Relaxed structures from a DFT study of the reaction BH3(g) + H* → BH2* + H2(g) (exchange with a surface group; the two bonds swap partners) at a surface Ge atom on H-covered Ge(001)-2×1

They can include metastable forms and reference structures, such as a clean host or a free molecule. Learned potentials proposed many of the starting structures, and made any amorphous part.

A slab (BGe112H49), relaxed in r2SCAN+rVV10 with the first 64 atoms held:
162
Lattice="16.001 0 0 0 16.001 0 0 0 25" pbc="T T F"
H 2 0.829 6
H 6 0.829 6
H 10.001 0.829 6
H 14.001 0.829 6
H 2 3.171 6
H 6 3.171 6
H 10.001 3.171 6
H 14.001 3.171 6
H 2 4.829 6
H 6 4.829 6
H 10.001 4.829 6
H 14.001 4.829 6
H 2 7.171 6
H 6 7.171 6
H 10.001 7.171 6
H 14.001 7.171 6
H 2 8.83 6
H 6 8.83 6
H 10.001 8.83 6
H 14.001 8.83 6
H 2 11.172 6
H 6 11.172 6
H 10.001 11.172 6
H 14.001 11.172 6
H 2 12.83 6
H 6 12.83 6
H 10.001 12.83 6
H 14.001 12.83 6
H 2 15.172 6
H 6 15.172 6
H 10.001 15.172 6
H 14.001 15.172 6
Ge 2 2 7
Ge 6 2 7
Ge 10.001 2 7
Ge 14.001 2 7
Ge 2 6 7
Ge 6 6 7
Ge 10.001 6 7
Ge 14.001 6 7
Ge 2 10.001 7
Ge 6 10.001 7
Ge 10.001 10.001 7
Ge 14.001 10.001 7
Ge 2 14.001 7
Ge 6 14.001 7
Ge 10.001 14.001 7
Ge 14.001 14.001 7
Ge 0 2 8.414
Ge 4 2 8.414
Ge 8.001 2 8.414
Ge 12.001 2 8.414
Ge 0 6 8.414
Ge 4 6 8.414
Ge 8.001 6 8.414
Ge 12.001 6 8.414
Ge 0 10.001 8.414
Ge 4 10.001 8.414
Ge 8.001 10.001 8.414
Ge 12.001 10.001 8.414
Ge 0 14.001 8.414
Ge 4 14.001 8.414
Ge 8.001 14.001 8.414
Ge 12.001 14.001 8.414
Ge 4.031 0.001 9.819
Ge 7.97 0.001 9.82
Ge 12.041 0.002 9.816
Ge 15.974 0.001 9.821
Ge 4.035 4 9.821
Ge 7.972 4.001 9.821
Ge 12.044 3.997 9.814
Ge 15.978 4 9.82
Ge 4.03 8.002 9.823
Ge 7.966 8.002 9.824
Ge 12.028 8.007 9.828
Ge 15.969 8.001 9.823
Ge 4.025 12.001 9.821
Ge 7.967 11.999 9.826
Ge 12.013 11.992 9.836
Ge 15.965 12 9.822
Ge 2.003 0.001 11.149
Ge 10.009 -0.001 11.133
Ge 2.006 4.003 11.15
Ge 10.014 3.987 11.131
Ge 1.995 12.001 11.149
Ge 2 8.003 11.15
Ge 9.994 8 11.159
Ge 9.979 11.968 11.186
Ge 5.998 0.008 11.313
Ge 14.007 0 11.316
Ge 6.003 4.007 11.319
Ge 14.011 3.996 11.313
Ge 5.998 8.013 11.322
Ge 14.001 8.003 11.322
Ge 5.994 12.005 11.315
Ge 13.994 12 11.32
Ge 2.005 2.002 12.511
Ge 10.008 1.994 12.502
Ge 2.01 6.003 12.514
Ge 10.033 5.983 12.485
Ge 1.996 10.003 12.514
Ge 2.003 14.002 12.512
Ge 10.012 14.006 12.493
Ge 9.964 9.962 12.59
Ge 6.003 2.006 12.778
Ge 14.009 1.999 12.778
Ge 5.996 6.011 12.778
Ge 14.018 5.994 12.771
Ge 5.991 10.015 12.786
Ge 13.998 10.003 12.788
Ge 5.996 14.011 12.77
Ge 14.006 14.003 12.779
Ge 8.144 5.99 14.012
Ge 8.124 14.043 14.031
Ge 0.123 2.002 14.07
Ge 3.887 2.002 14.071
Ge 8.125 2.008 14.059
Ge 11.89 1.994 14.062
Ge 0.126 6 14.068
Ge 3.887 6.007 14.082
Ge 11.908 5.983 14.056
Ge 0.116 10.003 14.075
Ge 3.877 10.003 14.074
Ge 11.883 9.998 14.095
Ge 0.121 14.003 14.071
Ge 3.885 14.002 14.072
Ge 11.888 14.005 14.061
Ge 8.049 10.024 14.172
Ge 0.756 0.002 15.331
Ge 3.251 0.002 15.331
Ge 8.757 0.015 15.321
Ge 11.251 0 15.326
Ge 0.757 4.001 15.331
Ge 3.253 4.001 15.334
Ge 8.764 4.007 15.307
Ge 11.258 3.992 15.321
Ge 0.75 8.001 15.331
Ge 3.244 8.007 15.34
Ge 11.309 7.97 15.347
Ge 0.754 12.004 15.334
Ge 3.25 12.002 15.335
Ge 11.248 12.015 15.333
Ge 8.753 12.08 15.318
Ge 8.833 7.812 15.461
H 6.38 8.76 16.124
B 7.532 9.041 16.29
H 8.219 4.028 16.745
H 0.22 0.002 16.773
H 3.787 0.003 16.773
H 8.213 0 16.759
H 11.787 0.001 16.768
H 0.219 4.001 16.773
H 3.786 3.998 16.777
H 11.791 3.998 16.764
H 11.881 7.949 16.776
H 0.207 7.995 16.771
H 3.767 8.009 16.785
H 0.216 12.006 16.775
H 3.786 12.003 16.777
H 11.773 12.032 16.779
H 8.232 12.174 16.758
H 7.884 9.845 17.091
